Relaxed surfaces of ZnSb2 (I-42d)

Miller indices refer to the conventional cell with roughly a = 6.1 Å, c = 21.1 Å. A slab's termination, or an adsorbate's site, needn't be the most stable one. Unless it was free, the lattice is the bulk crystal's, which may come from another functional.

A (103) slab (24 Sb and 12 Zn atoms), relaxed in r2SCAN+rVV10:
36
Lattice="6.0653 0 0 -3.0327 13.9829 0 0 0 26.9461" pbc="T T F"
Sb 3.913 1.801 7.075
Sb 1.984 11.305 7.617
Zn 2.556 13.869 7.691
Sb 3.754 7.702 8.122
Sb 1.98 0.335 8.665
Sb 5.143 3.602 8.865
Zn -0.332 6.286 8.991
Sb -2.034 10.303 9.26
Zn 0.191 12.076 9.381
Sb 2.087 6.331 10.014
Sb 1.103 2.323 10.437
Zn 3.146 3.962 10.524
Zn 3.17 10.065 11.741
Sb 1.13 11.711 11.845
Sb 2.185 7.747 12.443
Zn 0.118 2.05 12.872
Sb 4.138 3.752 12.948
Sb -0.901 10.416 13.381
Sb 2.131 13.689 13.566
Sb 4.139 6.37 13.998
Zn 0.119 8.072 14.074
Sb 2.185 2.375 14.504
Sb -1.903 12.393 15.101
Zn 3.17 0.057 15.206
Zn 3.147 6.158 16.422
Sb 1.105 7.798 16.508
Sb 2.087 3.79 16.933
Zn 3.223 12.031 17.566
Sb 1 13.801 17.687
Zn -0.332 3.834 17.955
Sb -0.921 6.519 18.081
Sb 1.983 9.786 18.279
Sb 3.753 2.42 18.825
Zn -0.473 10.235 19.255
Sb -1.048 12.798 19.329
Sb 3.916 8.32 19.87

A (001) slab (8 Sb and 4 Zn atoms), relaxed in r2SCAN+rVV10 with the first 6 atoms held:
12
Lattice="6.0653 0 0 0 6.0653 0 0 0 24.8982" pbc="T T F"
Sb 0.988 1.033 11.114
Sb 5.077 5.032 11.114
Zn 3.033 0 12.449
Zn 0 3.033 12.449
Sb 4.066 2.044 13.784
Sb 1.999 4.021 13.784
Zn 0 0 8.179
Sb 1.218 2.23 8.554
Sb 4.847 3.836 8.554
Zn 0 0 16.242
Sb 4.855 2.234 16.481
Sb 1.21 3.831 16.481

A (104) slab (48 Sb and 24 Zn atoms), relaxed in r2SCAN+rVV10:
72
Lattice="6.0653 0 0 0 32.2428 0 0 0 26.2646" pbc="T T F"
Sb 3.929 1.938 7.344
Sb 0.948 26.12 7.26
Sb 5.094 29.694 7.282
Sb 2.241 22.04 7.529
Zn 5.636 32.225 7.68
Zn 2.905 24.614 7.976
Sb 2.025 0.241 8.716
Sb 5.35 24.414 8.842
Sb 1.074 28.497 8.794
Sb 3.988 20.566 8.934
Zn 0.124 21.875 8.967
Zn 3.277 30.166 9.109
Sb 3.753 7.575 9.227
Sb 0.815 15.653 9.232
Sb 1.894 11.12 9.284
Sb 5.141 3.421 9.404
Zn 2.477 13.662 9.614
Zn 5.743 6.054 9.856
Sb 4.951 13.987 10.604
Sb 1.096 1.911 10.766
Sb 3.956 9.955 10.779
Sb 2.083 5.925 10.868
Zn 3.136 3.511 11.089
Zn 0.124 11.701 11.148
Zn 2.99 19.523 11.138
Zn 0.188 27.748 11.165
Sb 1.974 17.079 11.372
Sb 0.955 21.221 11.405
Sb 5.289 25.333 11.493
Sb 4.205 29.361 11.474
Sb 4.038 15.605 12.702
Sb 5.085 19.637 12.788
Sb 1.121 23.662 12.821
Sb 2.213 27.804 12.809
Zn 0.006 17.229 13.069
Zn 3.182 25.339 13.111
Zn 0.149 1.273 13.154
Zn 3.038 9.382 13.196
Sb 4.153 2.95 13.443
Sb 2.052 6.974 13.476
Sb 5.245 31.05 13.456
Sb 1.006 11.006 13.562
Sb 2.257 1.278 14.772
Sb 1.172 29.494 14.791
Sb 3.987 5.39 14.86
Sb 5.007 9.532 14.893
Zn 6.023 7.089 15.127
Zn 3.157 14.911 15.117
Zn 3.221 31.106 15.099
Zn 0.103 23.1 15.176
Sb 5.116 20.686 15.396
Sb 0.923 16.656 15.485
Sb 4.129 24.701 15.499
Sb 1.918 12.625 15.661
Zn 2.71 20.558 16.409
Zn 5.51 12.95 16.651
Sb 2.109 23.191 16.861
Sb 3.848 10.959 17.032
Sb 4.927 15.492 16.981
Sb 0.721 19.036 17.037
Zn 0.244 28.689 17.156
Zn 3.157 4.736 17.298
Sb 0.956 6.046 17.33
Sb 2.317 2.198 17.423
Sb 5.058 26.371 17.549
Sb 4.107 30.357 17.47
Zn 5.937 1.998 18.288
Zn 2.604 26.629 18.585
Sb 5.274 4.572 18.736
Sb 0.896 24.674 18.921
Sb 3.981 0.492 19.005
Sb 2.061 29.161 18.983

A (112) slab (24 Sb and 12 Zn atoms), relaxed in r2SCAN+rVV10 with the first 12 atoms held:
36
Lattice="8.5777 0 0 0 11.4517 0 0 0 23.9143" pbc="T T F"
Sb 5.004 2.053 11.117
Sb 1.43 7.778 11.117
Sb 7.863 2.029 11.175
Sb 7.148 7.755 11.175
Sb 4.321 4.756 11.472
Sb 2.113 10.482 11.472
Zn 0 0 12.635
Zn 4.289 0 12.635
Zn 2.144 5.726 12.635
Zn 6.433 5.726 12.635
Sb 8.546 4.221 12.798
Sb 6.465 9.946 12.798
Sb 3.541 3.706 7.094
Sb 2.893 9.432 7.094
Sb 6.285 0.513 7.608
Sb 0.148 6.238 7.608
Sb 0.801 3.66 7.742
Sb 5.632 9.386 7.742
Zn 4.203 1.721 8.643
Zn 2.23 7.447 8.643
Zn 8.51 1.262 8.662
Zn 6.501 6.988 8.662
Sb 2.209 0.042 8.837
Sb 4.224 5.768 8.837
Sb 0.691 0.426 15.118
Sb 3.523 0.552 15.092
Sb 5.742 6.152 15.118
Sb 2.911 6.278 15.092
Sb 0.06 3.151 15.462
Sb 6.373 8.877 15.462
Zn 6.124 3.623 16.081
Zn 0.309 9.349 16.081
Zn 2.507 3.961 16.161
Zn 3.926 9.687 16.161
Sb 4.198 2.32 17.186
Sb 2.235 8.046 17.186
